Relaxed structures from a DFT study of Si2Cl6 adsorbed on bare InP(110)

They can include metastable forms and reference structures, such as a clean host or a free molecule. Learned potentials proposed many of the starting structures, and made any amorphous part.

A slab (Cl6In30P30Si2), relaxed in r2SCAN+rVV10 with the first 24 atoms held:
68
Lattice="12.4857 0 0 0 11.7716 0 0 0 30" pbc="T T F"
P 2.082 1.655 5
P 6.243 1.657 5.001
P 10.404 1.655 5
P 2.081 7.543 5.002
P 6.243 7.545 5.001
P 10.405 7.543 5.002
In 0 0.414 5.651
In 4.163 0.413 5.651
In 8.323 0.413 5.651
In 0 6.3 5.651
In 4.162 6.301 5.651
In 8.323 6.301 5.651
In 2.083 2.927 7.23
In 6.243 2.928 7.231
In 10.403 2.927 7.23
In 2.08 8.813 7.234
In 6.243 8.815 7.232
In 10.406 8.813 7.234
P 0 4.403 7.308
P 4.162 4.407 7.311
P 8.323 4.407 7.311
P 0 10.293 7.313
P 4.161 10.292 7.313
P 8.325 10.292 7.313
In 4.151 0.019 9.39
In 8.337 0.02 9.389
P 2.068 1.501 9.383
P 6.243 1.504 9.38
P 10.419 1.501 9.383
In 0 5.868 9.405
In 4.141 5.908 9.384
In 8.344 5.908 9.384
P 2.065 7.396 9.395
P 6.243 7.383 9.381
P 10.42 7.395 9.395
In 0.001 11.76 9.405
P 4.139 4.383 11.423
P 8.347 4.38 11.421
In 6.245 8.941 11.423
In 6.243 2.938 11.522
P -0.001 4.366 11.485
P 0.001 10.285 11.496
P 4.134 10.323 11.478
P 8.354 10.323 11.475
In 2.082 2.87 11.566
In 10.403 2.866 11.568
In 2.082 8.798 11.56
In 10.406 8.798 11.559
In 0.003 6.27 13.129
In 4.225 0.386 13.223
In 8.255 0.376 13.229
In 12.484 0.401 13.179
In 3.989 6.089 13.245
In 8.504 6.087 13.242
P 6.247 7.314 13.415
P 2.098 1.627 13.811
P 10.383 1.622 13.812
P 6.241 1.766 13.754
P 2.051 7.546 13.807
P 10.44 7.546 13.805
Cl 6.276 10.295 14.874
Cl 7.923 4.66 15.546
Si 6.259 8.107 15.526
Cl 4.568 4.668 15.551
Si 6.249 5.791 16.271
Cl 4.467 8.379 16.549
Cl 8.05 8.355 16.557
Cl 6.25 5.378 18.269

A slab (Cl6In30P30Si2), relaxed in r2SCAN+rVV10 with the first 24 atoms held:
68
Lattice="12.4857 0 0 0 11.7716 0 0 0 30" pbc="T T F"
P 2.082 1.655 5
P 6.243 1.657 5.001
P 10.404 1.655 5
P 2.081 7.543 5.002
P 6.243 7.545 5.001
P 10.405 7.543 5.002
In 0 0.414 5.651
In 4.163 0.413 5.651
In 8.323 0.413 5.651
In 0 6.3 5.651
In 4.162 6.301 5.651
In 8.323 6.301 5.651
In 2.083 2.927 7.23
In 6.243 2.928 7.231
In 10.403 2.927 7.23
In 2.08 8.813 7.234
In 6.243 8.815 7.232
In 10.406 8.813 7.234
P 0 4.403 7.308
P 4.162 4.407 7.311
P 8.323 4.407 7.311
P 0 10.293 7.313
P 4.161 10.292 7.313
P 8.325 10.292 7.313
In 8.335 0.003 9.395
P 2.075 1.503 9.385
P 6.236 1.483 9.368
P 10.409 1.498 9.389
In 0.008 5.879 9.392
In 4.155 5.912 9.389
In 8.332 5.922 9.373
P 2.071 7.396 9.388
P 6.241 7.406 9.402
P 10.425 7.39 9.381
In 0.002 11.763 9.406
In 4.139 11.769 9.411
In 6.241 3.063 11.374
P 8.361 4.426 11.432
P 8.326 10.226 11.436
In 10.422 2.92 11.537
P 0.019 4.389 11.464
P 4.13 4.441 11.487
P 4.146 10.307 11.481
P 12.484 10.281 11.494
In 2.097 2.885 11.556
In 2.09 8.798 11.556
In 6.196 8.798 11.593
In 10.421 8.763 11.56
In 12.483 6.275 13.135
In 8.54 0.235 13.16
In 0.037 0.408 13.155
In 4.15 6.321 13.189
In 8.291 6.254 13.167
P 6.252 1.401 13.345
In 3.95 0.07 13.499
P 2.064 1.702 13.807
P 10.45 1.678 13.79
P 2.052 7.546 13.8
P 6.244 7.54 13.819
P 10.39 7.5 13.791
Si 6.54 2.362 15.299
Cl 7.866 3.973 15.298
Cl 4.336 10.589 15.492
Cl 8.034 10.847 15.765
Cl 4.789 3.079 16.078
Si 7.499 0.805 16.815
Cl 9.208 1.536 17.635
Cl 6.231 0.259 18.289
